Relaxed structures from a DFT study of Al(CH3CH(CH2)CH3)3 adsorbed on Al-terminated θ-CuAl2(001) precovered with 21.9 Cu per nm²

They can include metastable forms and reference structures, such as a clean host or a free molecule. Learned potentials proposed many of the starting structures, and made any amorphous part.

A slab (Al81C12Cu70H27), relaxed in rev-vdW-DF2 with the first 60 atoms held:
190
Lattice="13.5152 0 0 0 13.5152 0 0 0 27.5" pbc="T T F"
Al 2.275 0.068 6
Al 5.474 0.428 6
Al 13.447 2.275 6
Al 3.131 2.635 6
Al 7.681 2.771 6
Al 10.88 3.131 6
Al 5.338 4.978 6
Al 8.537 5.338 6
Al 13.087 5.474 6
Al 2.771 5.834 6
Al 10.744 7.681 6
Al 0.428 8.041 6
Al 4.978 8.177 6
Al 8.177 8.537 6
Al 2.635 10.384 6
Al 5.834 10.744 6
Al 10.384 10.88 6
Al 0.068 11.24 6
Al 8.041 13.087 6
Al 11.24 13.447 6
Cu 0 0 7.218
Cu 9.461 1.352 7.218
Cu 5.406 2.703 7.218
Cu 1.352 4.055 7.218
Cu 10.812 5.406 7.218
Cu 6.758 6.758 7.218
Cu 2.703 8.109 7.218
Cu 12.164 9.461 7.218
Cu 8.109 10.812 7.218
Cu 4.055 12.164 7.218
Al 3.987 0.924 8.435
Al 7.186 1.284 8.435
Al 11.736 1.419 8.435
Al 1.419 1.779 8.435
Al 9.393 3.627 8.435
Al 12.591 3.987 8.435
Al 3.627 4.122 8.435
Al 6.826 4.482 8.435
Al 1.284 6.33 8.435
Al 4.482 6.69 8.435
Al 9.033 6.826 8.435
Al 12.232 7.186 8.435
Al 6.69 9.033 8.435
Al 9.889 9.393 8.435
Al 0.924 9.529 8.435
Al 4.122 9.889 8.435
Al 12.096 11.736 8.435
Al 1.779 12.096 8.435
Al 6.33 12.232 8.435
Al 9.529 12.591 8.435
Cu 0 0 9.653
Cu 9.461 1.352 9.653
Cu 5.406 2.703 9.653
Cu 1.352 4.055 9.653
Cu 10.812 5.406 9.653
Cu 6.758 6.758 9.653
Cu 2.703 8.109 9.653
Cu 12.164 9.461 9.653
Cu 8.109 10.812 9.653
Cu 4.055 12.164 9.653
Al 3.128 2.605 10.586
Al 2.762 5.824 10.732
Al 0.477 8.059 10.728
Al 4.976 8.155 10.655
Al 5.855 10.786 10.732
Al 11.229 13.444 10.661
Al 5.488 0.406 10.82
Al 7.622 2.702 10.776
Al 5.352 4.971 10.753
Al 13.091 5.355 10.777
Al 8.533 5.453 10.789
Al 2.612 10.374 10.849
Al 2.231 13.492 10.786
Al 13.434 2.26 10.888
Al 10.75 3.179 10.948
Al 10.79 7.665 10.934
Al 8.199 8.529 10.898
Al 10.378 10.858 10.891
Al 0.046 11.226 10.875
Al 8.05 13.061 10.871
Cu 4.087 12.112 12.118
Cu 9.387 1.274 12.217
Cu 5.261 2.641 12.166
Cu 1.491 3.847 12.199
Cu 10.834 5.444 12.234
Cu 2.893 8.134 12.188
Cu 12.16 9.441 12.21
Cu 8.025 10.794 12.205
Cu 0.004 13.448 12.229
Cu 6.627 6.902 12.253
Cu 2.769 1.526 12.64
Cu 8.661 3.86 12.615
Cu 12.946 6.938 12.582
Cu 5.508 9.328 12.689
Cu 4.161 5.788 12.772
Cu 10.977 12.691 12.918
Al 11.752 1.627 13.002
Al 6.309 4.625 13.415
Al 1.754 6.142 13.358
Al 4.843 0.542 13.524
Al 12.9 4.555 13.51
Al 8.844 6.252 13.549
Al 0.764 8.912 13.48
Al 7.394 1.888 13.586
Al 3.368 10.187 13.583
Al 10.116 10.221 13.581
Al 2.069 12.75 13.573
Al 7.644 8.806 13.732
Al 12.999 11.351 13.723
Al 8.557 12.806 13.744
Al 6.045 11.499 13.752
Al 0.816 1.988 13.93
Al 3.474 3.606 13.976
Al 11.258 7.711 14.039
Al 10.397 3.804 14.219
Al 4.947 7.557 14.361
Cu 12.686 0.141 14.87
Cu 10.19 1.063 14.963
Cu 5.535 2.481 15.129
Cu 0.117 6.723 15.057
Cu 2.463 8.238 15.128
Cu 6.437 0.049 15.209
Cu 3.134 1.257 15.164
Cu 7.908 4.077 15.161
Cu 1.647 10.743 15.181
Cu 12.325 2.612 15.26
Cu 1.09 4.355 15.296
Cu 3.15 5.854 15.327
Cu 10.677 12.068 15.269
Cu 3.981 12.221 15.26
Cu 7.188 6.529 15.353
Cu 9.236 8.067 15.422
Cu 5.359 4.901 15.655
Cu 4.468 9.718 15.739
Cu 8.657 10.479 15.673
Cu 13.432 9.034 15.84
Cu 12.052 4.945 15.923
Cu 11.089 9.727 15.902
Cu 1.404 13.11 15.909
Cu 8.016 1.777 16.016
Cu 9.678 5.683 15.952
Cu 6.746 8.862 16.035
Cu 6.37 11.313 16.188
Cu 12.945 11.477 16.158
Cu 8.544 12.875 16.224
Cu 1.078 2.065 16.312
Cu 10.019 3.201 16.437
Cu 3.317 3.517 16.388
Cu 11.557 7.327 16.386
Cu 4.871 7.199 16.713
H 1.048 7.867 17.518
Al 3.413 5.594 17.895
H 3.966 2.683 18.025
H 7.155 6.829 18.02
H 6.568 4.396 18.117
H 0.799 3.42 18.331
H 1.458 1.725 18.358
H 3.106 8.857 18.395
C 3.616 3.6 18.577
H 0.994 5.604 18.588
C 1.239 7.741 18.611
C 1.798 6.329 18.819
C 5.124 6.734 18.772
C 6.633 6.436 18.917
H 1.732 9.841 18.927
C 1.259 2.643 18.965
H 8.036 4.776 19.032
C 6.948 4.945 18.995
H 12.679 7.153 18.962
H 4.932 7.8 18.994
C 2.204 8.85 19.027
H 4.552 3.844 19.114
H 12.973 8.906 19.141
C 13.404 7.907 19.318
C 2.564 3.123 19.604
H 4.601 6.238 19.625
H 0.514 2.347 19.719
H 3.417 1.136 19.871
H 6.51 4.497 19.905
H 2.001 6.2 19.905
H 7.048 8.263 20.042
C 7.213 7.178 20.126
H 2.519 8.727 20.077
H 8.297 7.005 20.213
H 2.307 3.975 20.258
H -0.001 7.769 20.407
C 3.15 2.012 20.486
H 4.062 2.35 20.999
H 6.737 6.833 21.059
H 2.429 1.683 21.251

A slab (Al81C12Cu70H27), relaxed in rev-vdW-DF2 with the first 60 atoms held:
190
Lattice="13.5152 0 0 0 13.5152 0 0 0 27.5" pbc="T T F"
Al 2.275 0.068 6
Al 5.474 0.428 6
Al 13.447 2.275 6
Al 3.131 2.635 6
Al 7.681 2.771 6
Al 10.88 3.131 6
Al 5.338 4.978 6
Al 8.537 5.338 6
Al 13.087 5.474 6
Al 2.771 5.834 6
Al 10.744 7.681 6
Al 0.428 8.041 6
Al 4.978 8.177 6
Al 8.177 8.537 6
Al 2.635 10.384 6
Al 5.834 10.744 6
Al 10.384 10.88 6
Al 0.068 11.24 6
Al 8.041 13.087 6
Al 11.24 13.447 6
Cu 0 0 7.218
Cu 9.461 1.352 7.218
Cu 5.406 2.703 7.218
Cu 1.352 4.055 7.218
Cu 10.812 5.406 7.218
Cu 6.758 6.758 7.218
Cu 2.703 8.109 7.218
Cu 12.164 9.461 7.218
Cu 8.109 10.812 7.218
Cu 4.055 12.164 7.218
Al 3.987 0.924 8.435
Al 7.186 1.284 8.435
Al 11.736 1.419 8.435
Al 1.419 1.779 8.435
Al 9.393 3.627 8.435
Al 12.591 3.987 8.435
Al 3.627 4.122 8.435
Al 6.826 4.482 8.435
Al 1.284 6.33 8.435
Al 4.482 6.69 8.435
Al 9.033 6.826 8.435
Al 12.232 7.186 8.435
Al 6.69 9.033 8.435
Al 9.889 9.393 8.435
Al 0.924 9.529 8.435
Al 4.122 9.889 8.435
Al 12.096 11.736 8.435
Al 1.779 12.096 8.435
Al 6.33 12.232 8.435
Al 9.529 12.591 8.435
Cu 0 0 9.653
Cu 9.461 1.352 9.653
Cu 5.406 2.703 9.653
Cu 1.352 4.055 9.653
Cu 10.812 5.406 9.653
Cu 6.758 6.758 9.653
Cu 2.703 8.109 9.653
Cu 12.164 9.461 9.653
Cu 8.109 10.812 9.653
Cu 4.055 12.164 9.653
Al 11.219 13.391 10.627
Al 2.237 0.012 10.712
Al 3.188 2.698 10.71
Al 2.794 5.84 10.705
Al 0.434 8.06 10.704
Al 4.956 8.127 10.697
Al 5.831 10.803 10.732
Al 7.687 2.708 10.79
Al 5.515 4.944 10.819
Al 13.091 5.367 10.754
Al 8.594 5.464 10.823
Al 2.581 10.429 10.805
Al 5.459 0.47 10.857
Al 13.472 2.267 10.885
Al 10.844 3.16 10.89
Al 10.761 7.682 10.933
Al 8.147 8.528 10.943
Al 10.352 10.802 10.92
Al 0.002 11.225 10.883
Al 8.014 13.05 10.873
Cu 2.652 8.174 12.074
Cu 4.043 12.21 12.12
Cu 9.393 1.236 12.203
Cu 1.497 3.936 12.211
Cu 10.841 5.471 12.229
Cu 12.174 9.382 12.239
Cu 8.011 10.742 12.23
Cu 0.046 13.418 12.224
Cu 5.353 2.77 12.281
Cu 6.696 6.811 12.3
Cu 2.778 1.329 12.642
Cu 13.105 6.874 12.618
Cu 5.682 9.307 12.636
Cu 7.56 4.246 12.674
Cu 3.946 5.051 12.669
Al 11.741 1.519 12.929
Cu 10.99 12.578 12.861
Al 12.783 4.532 13.526
Al 1.88 6.153 13.497
Al 3.356 10.14 13.465
Al 4.899 0.588 13.581
Al 7.422 1.889 13.629
Al 8.818 6.23 13.62
Al 0.749 8.85 13.624
Al 10.11 10.112 13.606
Al 0.749 2.022 13.724
Al 9.973 3.525 13.681
Al 4.486 7.394 13.658
Al 13.01 11.302 13.737
Al 6.038 11.542 13.66
Al 2.035 12.678 13.655
Al 8.579 12.742 13.725
Al 7.591 8.764 13.939
Al 11.289 7.55 13.973
Al 3.375 3.218 14.155
Al 5.8 4.983 14.237
Cu 12.797 0.124 14.885
Cu 10.184 0.982 14.856
Cu 12.26 2.595 15.105
Cu 0.164 6.67 15.11
Cu 5.042 9.533 15.125
Cu 6.501 0.004 15.223
Cu 7.887 4.043 15.193
Cu 1.127 4.255 15.188
Cu 2.613 8.135 15.223
Cu 1.695 10.631 15.172
Cu 4.04 12.033 15.202
Cu 10.791 12.031 15.234
Cu 3.211 1.006 15.31
Cu 3.434 5.534 15.35
Cu 5.584 2.442 15.369
Cu 9.381 8.034 15.441
Cu 7.445 6.431 15.775
Cu 11.269 9.665 15.846
Cu 8.88 10.44 15.818
Cu 9.825 5.63 15.886
Cu 8.075 1.748 16.029
Cu 12.154 4.872 15.961
Cu 5.115 7.204 16.018
Cu 0.087 8.937 16.044
Cu 1.473 12.932 16.031
Cu 0.99 1.847 16.095
Cu 10.106 3.218 16.113
Cu 6.573 11.243 16.094
Cu 13.028 11.402 16.18
Cu 8.642 12.85 16.195
Cu 7.068 8.8 16.332
Cu 11.658 7.286 16.38
Cu 3.159 3.27 16.547
Cu 5.646 4.73 16.592
H 2.987 8.202 17.52
H 0.989 2.153 18.035
Al 3.701 5.115 18.026
H 0.373 4.57 18.147
H 5.655 2.124 18.307
H 6.654 5.102 18.285
H 7.346 2.617 18.526
C 2.807 3.188 18.632
H 1.606 6.388 18.574
C 2.977 8.046 18.627
H 3.451 2.289 18.652
H 5.165 7.893 18.656
C 5.679 4.89 18.797
H 0.902 8.71 18.771
C 1.348 2.77 18.906
C 2.65 6.567 18.887
H 2.094 10.024 18.945
C 0.377 3.935 19.048
H 4.547 9.525 18.97
C 6.391 2.45 19.059
H 12.866 3.57 19.206
C 4.352 8.456 19.151
C 1.891 8.968 19.187
H 5.55 5.83 19.369
H 3.14 3.719 19.558
H 6.545 1.623 19.769
C 5.961 3.729 19.777
H 0.648 4.568 19.909
H 1.923 0.956 19.982
H 2.665 6.388 19.983
C 1.275 1.835 20.117
H 4.428 8.271 20.236
H 0.246 1.481 20.284
H 7.98 4.381 20.267
H 1.826 8.872 20.284
H 5.043 3.504 20.352
C 7.036 4.151 20.788
H 1.605 2.364 21.027
H 6.731 5.049 21.345
H 7.237 3.349 21.515

A slab (Al81C12Cu70H27), relaxed in rev-vdW-DF2 with the first 60 atoms held:
190
Lattice="13.5152 0 0 0 13.5152 0 0 0 27.5" pbc="T T F"
Al 2.275 0.068 6
Al 5.474 0.428 6
Al 13.447 2.275 6
Al 3.131 2.635 6
Al 7.681 2.771 6
Al 10.88 3.131 6
Al 5.338 4.978 6
Al 8.537 5.338 6
Al 13.087 5.474 6
Al 2.771 5.834 6
Al 10.744 7.681 6
Al 0.428 8.041 6
Al 4.978 8.177 6
Al 8.177 8.537 6
Al 2.635 10.384 6
Al 5.834 10.744 6
Al 10.384 10.88 6
Al 0.068 11.24 6
Al 8.041 13.087 6
Al 11.24 13.447 6
Cu 0 0 7.218
Cu 9.461 1.352 7.218
Cu 5.406 2.703 7.218
Cu 1.352 4.055 7.218
Cu 10.812 5.406 7.218
Cu 6.758 6.758 7.218
Cu 2.703 8.109 7.218
Cu 12.164 9.461 7.218
Cu 8.109 10.812 7.218
Cu 4.055 12.164 7.218
Al 3.987 0.924 8.435
Al 7.186 1.284 8.435
Al 11.736 1.419 8.435
Al 1.419 1.779 8.435
Al 9.393 3.627 8.435
Al 12.591 3.987 8.435
Al 3.627 4.122 8.435
Al 6.826 4.482 8.435
Al 1.284 6.33 8.435
Al 4.482 6.69 8.435
Al 9.033 6.826 8.435
Al 12.232 7.186 8.435
Al 6.69 9.033 8.435
Al 9.889 9.393 8.435
Al 0.924 9.529 8.435
Al 4.122 9.889 8.435
Al 12.096 11.736 8.435
Al 1.779 12.096 8.435
Al 6.33 12.232 8.435
Al 9.529 12.591 8.435
Cu 0 0 9.653
Cu 9.461 1.352 9.653
Cu 5.406 2.703 9.653
Cu 1.352 4.055 9.653
Cu 10.812 5.406 9.653
Cu 6.758 6.758 9.653
Cu 2.703 8.109 9.653
Cu 12.164 9.461 9.653
Cu 8.109 10.812 9.653
Cu 4.055 12.164 9.653
Al 11.22 13.392 10.626
Al 2.24 0.015 10.713
Al 3.191 2.706 10.723
Al 2.782 5.847 10.7
Al 0.445 8.071 10.706
Al 4.961 8.121 10.696
Al 5.829 10.794 10.732
Al 7.684 2.703 10.784
Al 5.505 4.948 10.828
Al 13.096 5.369 10.751
Al 8.593 5.451 10.8
Al 2.581 10.427 10.807
Al 5.46 0.467 10.856
Al 13.472 2.264 10.89
Al 10.843 3.156 10.89
Al 10.769 7.682 10.934
Al 8.157 8.524 10.945
Al 10.349 10.803 10.916
Al 0.003 11.23 10.887
Al 8.014 13.047 10.872
Cu 2.68 8.172 12.086
Cu 4.04 12.201 12.12
Cu 9.381 1.234 12.202
Cu 1.483 3.944 12.211
Cu 10.857 5.464 12.213
Cu 12.171 9.399 12.236
Cu 7.996 10.744 12.231
Cu 0.046 13.428 12.228
Cu 5.36 2.778 12.282
Cu 6.693 6.809 12.305
Cu 13.088 6.886 12.599
Cu 2.724 1.342 12.651
Cu 7.606 4.241 12.664
Cu 3.902 5.049 12.663
Cu 5.613 9.313 12.655
Al 11.72 1.507 12.939
Cu 10.972 12.565 12.852
Al 12.786 4.553 13.537
Al 1.864 6.16 13.517
Al 3.329 10.153 13.481
Al 4.869 0.594 13.569
Al 7.415 1.891 13.632
Al 8.863 6.266 13.558
Al 0.751 8.862 13.601
Al 10.096 10.118 13.608
Al 0.704 2.05 13.722
Al 9.989 3.541 13.693
Al 4.502 7.367 13.708
Al 12.999 11.315 13.744
Al 6.022 11.54 13.676
Al 2.027 12.681 13.662
Al 8.561 12.745 13.731
Al 7.557 8.777 13.92
Al 11.297 7.59 13.978
Al 3.333 3.222 14.165
Al 5.773 4.9 14.178
Cu 12.767 0.14 14.898
Cu 10.144 1.01 14.859
Cu 12.239 2.612 15.119
Cu 0.101 6.684 15.081
Cu 6.471 0.016 15.224
Cu 7.892 4.064 15.166
Cu 1.097 4.29 15.249
Cu 2.586 8.134 15.218
Cu 4.982 9.536 15.169
Cu 1.67 10.643 15.183
Cu 4.02 12.043 15.22
Cu 10.756 12.056 15.233
Cu 3.198 1.01 15.318
Cu 5.549 2.433 15.359
Cu 3.441 5.522 15.358
Cu 9.356 8.07 15.411
Cu 7.375 6.493 15.57
Cu 8.829 10.473 15.797
Cu 9.766 5.665 15.882
Cu 11.214 9.7 15.884
Cu 8.029 1.778 16.044
Cu 12.094 4.895 15.957
Cu 0.025 8.964 15.996
Cu 1.442 12.952 16.032
Cu 0.988 1.87 16.092
Cu 10.075 3.241 16.128
Cu 5.057 7.222 16.092
Cu 6.521 11.262 16.119
Cu 12.993 11.422 16.184
Cu 8.609 12.88 16.202
Cu 7.032 8.818 16.323
Cu 11.607 7.31 16.383
Cu 3.162 3.295 16.552
Cu 5.763 4.739 16.56
H 1.988 7.579 17.513
Al 3.941 5.136 18.041
H 7.911 5.518 18.079
H 5.097 1.734 18.243
H 2.125 2.817 18.191
H 3.664 0.703 18.393
H 0.839 5.59 18.383
H 6.285 3.564 18.587
C 6.016 4.634 18.644
C 2.012 7.428 18.619
H 6.44 7.447 18.593
C 2.902 3.423 18.735
H 13.387 7.023 18.765
H 4.159 7.551 18.809
C 4.365 1.337 18.964
C 7.274 5.465 18.983
C 0.833 6.522 18.972
C 3.367 6.797 18.974
H 0.899 9.282 18.954
H 2.669 9.482 18.96
H 2.239 4.098 19.311
C 1.849 8.81 19.258
C 6.952 6.896 19.403
H 5.377 4.668 19.562
H 7.873 7.448 19.648
H 4.902 0.688 19.673
C 3.61 2.445 19.698
H 8.379 3.739 19.741
H 0.849 6.258 20.044
H 1.833 1.254 20.106
C 8.095 4.752 20.064
H 3.393 6.588 20.066
H 4.34 3.01 20.307
H 9.019 5.309 20.288
H 6.295 6.917 20.289
H 1.853 8.733 20.359
C 2.586 1.835 20.664
H 7.518 4.661 21
H 2.056 2.614 21.234
H 3.071 1.156 21.382
